Relaxed crystal structures

La3ZnO (Pm-3m), relaxed in r2SCAN+rVV10:
{"group": "Pm-3m", "cell": {"a": 5}, "sites": [["La", "3c", 0, 0.5, 0.5], ["Zn", "1a", 0, 0, 0], ["O", "1b", 0.5, 0.5, 0.5]]}
